Relaxed structures: Fm-3m PbTe(100) on Cmce Ba5Sb4(100)

4 cells of PbTe(100) on 1 of Ba5Sb4(100), with [01-1] along [010]; the film is strained by −1.1% and −1.5% in the plane and +0.3% along its normal. The learned potential PET-MAD placed the film on the substrate, for up to three pairs of terminations. DFT then relaxed up to 6 Å on each side of the interface, with the rest of the substrate held and the rest of the film rigid, and the same atoms of each slab alone.

The interface (30 Ba, 28 Pb, 24 Sb and 28 Te atoms), relaxed in r2SCAN+rVV10:
110
Lattice="9.0642 0 0 0 9.1066 0 0 0 60.48" pbc="T T F"
Sb 9.062 -0.001 6.73
Sb 4.533 4.553 6.734
Ba 2.857 1.688 7.623
Ba 7.39 2.866 7.63
Ba 1.677 6.245 7.624
Ba 6.205 7.418 7.629
Sb 5.549 1.024 10.128
Sb 1.018 3.528 10.126
Sb 8.053 5.58 10.127
Sb 3.52 8.085 10.133
Ba 4.533 4.554 10.22
Ba 9.063 9.105 10.22
Ba 2.992 1.511 12.768
Ba 7.524 3.042 12.768
Ba 1.54 6.064 12.768
Ba 6.072 7.596 12.768
Sb 0 0 13.703
Sb 4.532 4.553 13.703
Sb 4.532 0 15.533
Sb 0 4.553 15.533
Ba 7.524 1.511 16.469
Ba 2.992 3.042 16.469
Ba 6.072 6.064 16.469
Ba 1.54 7.596 16.469
Ba 4.532 0 19.071
Sb 1.024 1.03 19.071
Sb 5.556 3.524 19.071
Ba 0 4.553 19.071
Sb 3.509 5.583 19.071
Sb 8.041 8.077 19.071
Ba 7.524 1.511 21.674
Ba 2.992 3.042 21.674
Ba 6.072 6.064 21.674
Ba 1.54 7.596 21.674
Sb 4.532 0 22.609
Sb 0 4.553 22.609
Sb 0 0 24.439
Sb 4.532 4.553 24.439
Ba 2.992 1.511 25.375
Ba 7.524 3.042 25.375
Ba 1.54 6.064 25.375
Ba 6.072 7.596 25.375
Ba 4.531 4.552 27.86
Ba 9.062 9.104 27.86
Sb 5.546 1.021 28.035
Sb 1.014 3.528 28.035
Sb 8.047 5.573 28.036
Sb 3.515 8.082 28.035
Ba 2.944 1.594 30.681
Ba 7.476 2.951 30.683
Ba 1.58 6.146 30.682
Ba 6.113 7.505 30.683
Sb 4.528 4.549 31.111
Sb 9.061 9.102 31.111
Te 6.784 2.258 34.149
Pb 4.523 4.54 34.062
Pb 9.055 9.093 34.062
Te 2.255 2.264 34.152
Te 2.256 6.815 34.153
Te 6.791 6.814 34.151
Pb 9.053 4.537 34.411
Pb 4.52 9.09 34.411
Pb 2.258 2.255 37.393
Pb 6.789 2.262 37.392
Te 9.051 4.534 37.407
Pb 2.248 6.807 37.393
Pb 6.782 6.817 37.392
Te 4.519 9.088 37.408
Te 4.519 4.535 37.534
Te 9.051 9.088 37.534
Te 2.254 2.259 40.688
Te 6.786 2.259 40.688
Pb 4.52 4.536 40.688
Pb 9.052 4.536 40.688
Te 2.254 6.812 40.688
Te 6.786 6.812 40.688
Pb 4.52 9.089 40.688
Pb 9.052 9.089 40.688
Pb 2.254 2.259 43.953
Pb 6.786 2.259 43.953
Te 4.52 4.536 43.953
Te 9.052 4.536 43.953
Pb 2.254 6.812 43.953
Pb 6.786 6.812 43.953
Te 4.52 9.089 43.953
Te 9.052 9.089 43.953
Te 2.254 2.259 47.217
Te 6.786 2.259 47.217
Pb 4.52 4.536 47.217
Pb 9.052 4.536 47.217
Te 2.254 6.812 47.217
Te 6.786 6.812 47.217
Pb 4.52 9.089 47.217
Pb 9.052 9.089 47.217
Te 4.52 4.532 50.498
Te 9.052 4.532 50.498
Te 4.52 9.086 50.498
Te 9.052 9.086 50.498
Pb 2.256 2.26 50.608
Pb 6.788 2.26 50.608
Pb 2.256 6.813 50.608
Pb 6.788 6.813 50.608
Pb 4.515 4.545 53.579
Pb 9.047 4.545 53.579
Pb 4.515 9.098 53.579
Pb 9.047 9.098 53.579
Te 2.249 2.262 53.742
Te 6.781 2.262 53.742
Te 2.249 6.815 53.742
Te 6.781 6.815 53.742

The strained slab of Fm-3m PbTe(100) alone (28 Pb and 28 Te atoms), relaxed in r2SCAN+rVV10:
56
Lattice="9.0642 0 0 0 9.1066 0 0 0 33.6" pbc="T T F"
Te 2.247 2.252 7.02
Te 6.779 2.252 7.02
Te 2.247 6.805 7.02
Te 6.779 6.805 7.02
Pb 4.513 4.531 7.214
Pb 9.045 4.531 7.214
Pb 4.513 9.084 7.214
Pb 9.045 9.084 7.214
Pb 2.248 2.252 10.154
Pb 6.78 2.252 10.154
Pb 2.248 6.805 10.154
Pb 6.78 6.805 10.154
Te 4.514 4.529 10.274
Te 9.046 4.529 10.274
Te 4.514 9.082 10.274
Te 9.046 9.082 10.274
Te 2.249 2.251 13.534
Te 6.781 2.251 13.534
Pb 4.515 4.527 13.534
Pb 9.047 4.527 13.534
Te 2.249 6.804 13.534
Te 6.781 6.804 13.534
Pb 4.515 9.081 13.534
Pb 9.047 9.081 13.534
Pb 2.249 2.251 16.799
Pb 6.781 2.251 16.799
Te 4.515 4.527 16.799
Te 9.047 4.527 16.799
Pb 2.249 6.804 16.799
Pb 6.781 6.804 16.799
Te 4.515 9.081 16.799
Te 9.047 9.081 16.799
Te 2.249 2.251 20.063
Te 6.781 2.251 20.063
Pb 4.515 4.527 20.063
Pb 9.047 4.527 20.063
Te 2.249 6.804 20.063
Te 6.781 6.804 20.063
Pb 4.515 9.081 20.063
Pb 9.047 9.081 20.063
Te 4.515 4.524 23.345
Te 9.047 4.524 23.345
Te 4.515 9.077 23.345
Te 9.047 9.077 23.345
Pb 2.251 2.251 23.454
Pb 6.783 2.251 23.454
Pb 2.251 6.804 23.454
Pb 6.783 6.804 23.454
Pb 4.51 4.536 26.426
Pb 9.042 4.536 26.426
Pb 4.51 9.089 26.426
Pb 9.042 9.089 26.426
Te 2.243 2.253 26.589
Te 6.776 2.253 26.589
Te 2.243 6.807 26.589
Te 6.776 6.807 26.589
